Relaxed surfaces of Si3Ta2As (Cmcm)

Miller indices refer to the conventional cell with roughly a = 3.5 Å, b = 29.9 Å, c = 3.5 Å. A slab's termination, or an adsorbate's site, needn't be the most stable one. Unless it was free, the lattice is the bulk crystal's, which may come from another functional.

A (010) slab (2 As, 6 Si and 4 Ta atoms), relaxed in r2SCAN:
12
Lattice="3.5171 0 0 0 3.5382 0 0 0 28.1079" pbc="T T F"
As 0 2.654 7.491
Ta 1.759 0.885 8.574
Si 0 0.885 10.52
Si 1.759 2.654 10.516
Ta 0 2.654 12.54
Si 1.759 0.885 13.246
Si 1.759 2.654 14.862
Ta 0 0.885 15.568
Si 1.759 0.885 17.592
Si 0 2.654 17.588
Ta 1.759 2.654 19.534
As 0 0.885 20.617

A (010) slab with H added as an adsorbate (8 As, 1 H, 24 Si and 16 Ta atoms), relaxed in r2SCAN with the first 24 atoms held:
49
Lattice="0 7.0763 0 -7.0342 -3.5382 0 0 0 28.1079" pbc="T T F"
As -3.517 -0.885 6.241
As -3.517 2.654 6.241
As 0 2.654 6.241
As 0 6.192 6.241
Ta -5.276 -2.654 7.324
Ta -5.276 0.885 7.324
Ta -1.759 0.885 7.324
Ta -1.759 4.423 7.324
Si -5.276 -0.885 9.266
Si -1.759 -0.885 9.266
Si -3.517 0.885 9.27
Si 0 0.885 9.27
Si -5.276 2.654 9.266
Si -1.759 2.654 9.266
Si -3.517 4.423 9.27
Si 0 4.423 9.27
Ta -3.517 -0.885 11.29
Ta -3.517 2.654 11.29
Ta 0 2.654 11.29
Ta 0 6.192 11.29
Si -5.276 -2.654 11.996
Si -5.276 0.885 11.996
Si -1.759 0.885 11.996
Si -1.759 4.423 11.996
Si -5.277 -0.885 13.614
Si -1.757 -0.884 13.614
Si -5.277 2.654 13.614
Si -1.757 2.653 13.614
Ta -3.519 0.885 14.32
Ta 0 0.885 14.319
Ta -3.515 4.423 14.32
Ta 0 4.423 14.318
Si -3.517 -0.885 16.334
Si -5.276 0.885 16.337
Si -3.517 2.654 16.334
Si -1.758 4.423 16.337
Si -5.276 -2.654 16.354
Si -1.758 0.885 16.354
Si 0 2.657 16.354
Si 0 6.188 16.354
Ta -5.251 -0.851 18.287
Ta -5.251 2.621 18.287
Ta -1.783 2.687 18.287
Ta -1.783 6.159 18.287
As 0 0.885 19.309
As -3.509 0.885 19.401
As -3.526 4.423 19.401
As 0 4.423 19.432
H 0 0.885 20.818

A (010) slab with H added as an adsorbate (8 As, 1 H, 24 Si and 16 Ta atoms), relaxed in r2SCAN with the first 24 atoms held:
49
Lattice="0 7.0763 0 -7.0342 -3.5382 0 0 0 28.1079" pbc="T T F"
As -3.517 -0.885 6.241
As -3.517 2.654 6.241
As 0 2.654 6.241
As 0 6.192 6.241
Ta -5.276 -2.654 7.324
Ta -5.276 0.885 7.324
Ta -1.759 0.885 7.324
Ta -1.759 4.423 7.324
Si -5.276 -0.885 9.266
Si -1.759 -0.885 9.266
Si -3.517 0.885 9.27
Si 0 0.885 9.27
Si -5.276 2.654 9.266
Si -1.759 2.654 9.266
Si -3.517 4.423 9.27
Si 0 4.423 9.27
Ta -3.517 -0.885 11.29
Ta -3.517 2.654 11.29
Ta 0 2.654 11.29
Ta 0 6.192 11.29
Si -5.276 -2.654 11.996
Si -5.276 0.885 11.996
Si -1.759 0.885 11.996
Si -1.759 4.423 11.996
Si -5.276 -0.885 13.616
Si -1.762 -0.885 13.61
Si -5.276 2.654 13.611
Si -1.755 2.654 13.61
Ta -3.516 0.891 14.3
Ta -0.001 0.878 14.3
Ta -3.516 4.416 14.3
Ta -0.001 4.43 14.3
Si -3.515 -0.885 16.322
Si -5.276 0.893 16.335
Si -1.759 0.885 16.337
Si -3.511 2.654 16.336
Si -0.002 2.654 16.322
Si -5.276 4.414 16.335
Si -1.759 4.423 16.337
Si -0.006 6.192 16.336
Ta -5.276 -0.885 18.309
Ta -1.791 -0.885 18.276
Ta -5.276 2.654 18.303
Ta -1.726 2.654 18.276
As -3.503 0.906 19.37
As -0.014 0.863 19.37
As -3.503 4.401 19.37
As -0.014 4.444 19.37
H -5.276 -0.885 20.1

A (010) slab with S added as an adsorbate (8 As, 1 S, 24 Si and 16 Ta atoms), relaxed in r2SCAN with the first 24 atoms held:
49
Lattice="0 7.0763 0 -7.0342 -3.5382 0 0 0 28.1079" pbc="T T F"
As -3.517 -0.885 6.241
As -3.517 2.654 6.241
As 0 2.654 6.241
As 0 6.192 6.241
Ta -5.276 -2.654 7.324
Ta -5.276 0.885 7.324
Ta -1.759 0.885 7.324
Ta -1.759 4.423 7.324
Si -5.276 -0.885 9.266
Si -1.759 -0.885 9.266
Si -3.517 0.885 9.27
Si 0 0.885 9.27
Si -5.276 2.654 9.266
Si -1.759 2.654 9.266
Si -3.517 4.423 9.27
Si 0 4.423 9.27
Ta -3.517 -0.885 11.29
Ta -3.517 2.654 11.29
Ta 0 2.654 11.29
Ta 0 6.192 11.29
Si -5.276 -2.654 11.996
Si -5.276 0.885 11.996
Si -1.759 0.885 11.996
Si -1.759 4.423 11.996
Si -5.272 -0.883 13.619
Si -1.767 -0.884 13.613
Si -5.276 2.656 13.616
Si -1.763 2.655 13.61
Ta -3.518 0.891 14.323
Ta -0.008 0.885 14.314
Ta -3.518 4.416 14.322
Ta -0.003 4.429 14.306
Si -7.033 -0.887 16.33
Si -3.52 -0.884 16.34
Si -5.28 0.89 16.338
Si -1.754 0.885 16.344
Si -5.274 4.422 16.342
Si -0.005 6.192 16.333
Si -3.508 2.651 16.375
Si -1.76 4.413 16.361
Ta -5.283 -0.872 18.292
Ta -1.759 -0.872 18.279
Ta -5.306 2.625 18.304
Ta -1.675 2.607 18.3
As -7.017 -2.667 19.373
As -3.494 0.899 19.353
As -0.019 4.432 19.423
As -3.58 4.473 19.351
S -4.793 -1.428 20.811

A (010) slab with S added as an adsorbate (8 As, 1 S, 24 Si and 16 Ta atoms), relaxed in r2SCAN with the first 24 atoms held:
49
Lattice="0 7.0763 0 -7.0342 -3.5382 0 0 0 28.1079" pbc="T T F"
As -3.517 -0.885 6.241
As -3.517 2.654 6.241
As 0 2.654 6.241
As 0 6.192 6.241
Ta -5.276 -2.654 7.324
Ta -5.276 0.885 7.324
Ta -1.759 0.885 7.324
Ta -1.759 4.423 7.324
Si -5.276 -0.885 9.266
Si -1.759 -0.885 9.266
Si -3.517 0.885 9.27
Si 0 0.885 9.27
Si -5.276 2.654 9.266
Si -1.759 2.654 9.266
Si -3.517 4.423 9.27
Si 0 4.423 9.27
Ta -3.517 -0.885 11.29
Ta -3.517 2.654 11.29
Ta 0 2.654 11.29
Ta 0 6.192 11.29
Si -5.276 -2.654 11.996
Si -5.276 0.885 11.996
Si -1.759 0.885 11.996
Si -1.759 4.423 11.996
Si -5.276 -0.883 13.622
Si -1.762 -0.885 13.616
Si -5.276 2.655 13.617
Si -1.755 2.653 13.616
Ta -3.515 0.892 14.315
Ta -0.003 0.878 14.317
Ta -3.514 4.416 14.317
Ta -0.002 4.43 14.315
Si -5.276 -2.654 16.34
Si -3.515 -0.888 16.329
Si -5.276 0.908 16.327
Si -0.002 2.65 16.329
Si -1.743 0.874 16.37
Si -3.503 2.655 16.367
Si -1.774 4.412 16.37
Si -0.014 6.193 16.367
Ta -5.276 -0.848 18.259
Ta -5.276 2.635 18.319
Ta -1.694 2.617 18.293
Ta -1.823 6.155 18.293
As -6.941 -2.601 19.421
As -3.486 0.889 19.403
As -0.031 4.428 19.403
As -3.61 4.476 19.421
S -5.276 -1.371 20.746

A (010) slab with S added as an adsorbate (8 As, 1 S, 24 Si and 16 Ta atoms), relaxed in r2SCAN with the first 24 atoms held:
49
Lattice="0 7.0763 0 -7.0342 -3.5382 0 0 0 28.1079" pbc="T T F"
As -3.517 -0.885 6.241
As -3.517 2.654 6.241
As 0 2.654 6.241
As 0 6.192 6.241
Ta -5.276 -2.654 7.324
Ta -5.276 0.885 7.324
Ta -1.759 0.885 7.324
Ta -1.759 4.423 7.324
Si -5.276 -0.885 9.266
Si -1.759 -0.885 9.266
Si -3.517 0.885 9.27
Si 0 0.885 9.27
Si -5.276 2.654 9.266
Si -1.759 2.654 9.266
Si -3.517 4.423 9.27
Si 0 4.423 9.27
Ta -3.517 -0.885 11.29
Ta -3.517 2.654 11.29
Ta 0 2.654 11.29
Ta 0 6.192 11.29
Si -5.276 -2.654 11.996
Si -5.276 0.885 11.996
Si -1.759 0.885 11.996
Si -1.759 4.423 11.996
Si -5.286 -0.882 13.612
Si -5.279 2.651 13.61
Si -1.748 2.656 13.612
Si -1.755 6.19 13.61
Ta -3.521 0.883 14.302
Ta 0 0.877 14.309
Ta -3.513 4.422 14.302
Ta 0 4.434 14.355
Si -3.517 -0.884 16.298
Si -1.765 0.882 16.317
Si -3.518 2.654 16.298
Si -5.269 4.42 16.317
Si -5.28 0.895 16.402
Si 0 2.645 16.354
Si -1.754 4.433 16.402
Si 0 6.2 16.408
Ta -5.213 -0.968 18.284
Ta -1.827 -0.78 18.316
Ta -1.821 2.57 18.284
Ta -5.208 2.758 18.316
As -3.586 0.895 19.41
As -3.448 4.433 19.41
As 0 0.941 19.45
S 0 3.489 19.72
As 0 5.749 20.326

A (010) slab with S added as an adsorbate (8 As, 1 S, 24 Si and 16 Ta atoms), relaxed in r2SCAN with the first 24 atoms held:
49
Lattice="0 7.0763 0 -7.0342 -3.5382 0 0 0 28.1079" pbc="T T F"
As -3.517 -0.885 6.241
As -3.517 2.654 6.241
As 0 2.654 6.241
As 0 6.192 6.241
Ta -5.276 -2.654 7.324
Ta -5.276 0.885 7.324
Ta -1.759 0.885 7.324
Ta -1.759 4.423 7.324
Si -5.276 -0.885 9.266
Si -1.759 -0.885 9.266
Si -3.517 0.885 9.27
Si 0 0.885 9.27
Si -5.276 2.654 9.266
Si -1.759 2.654 9.266
Si -3.517 4.423 9.27
Si 0 4.423 9.27
Ta -3.517 -0.885 11.29
Ta -3.517 2.654 11.29
Ta 0 2.654 11.29
Ta 0 6.192 11.29
Si -5.276 -2.654 11.996
Si -5.276 0.885 11.996
Si -1.759 0.885 11.996
Si -1.759 4.423 11.996
Si -5.276 -0.885 13.62
Si -1.764 -0.885 13.611
Si -5.276 2.654 13.614
Si -1.753 2.654 13.611
Ta -3.512 0.895 14.309
Ta -0.005 0.874 14.309
Ta -3.512 4.412 14.309
Ta -0.005 4.433 14.309
Si -3.509 -0.885 16.318
Si -5.276 0.896 16.325
Si -0.008 2.654 16.318
Si -5.276 4.411 16.325
Si -1.759 0.885 16.37
Si -3.506 2.654 16.366
Si -1.759 4.423 16.37
Si -0.011 6.192 16.366
Ta -5.276 -0.885 18.225
Ta -1.831 -0.885 18.296
Ta -5.276 2.654 18.332
Ta -1.686 2.654 18.296
As -6.995 -2.612 19.417
As -6.995 0.843 19.417
As -3.557 0.843 19.417
As -3.557 4.464 19.417
S -5.276 -0.885 20.702
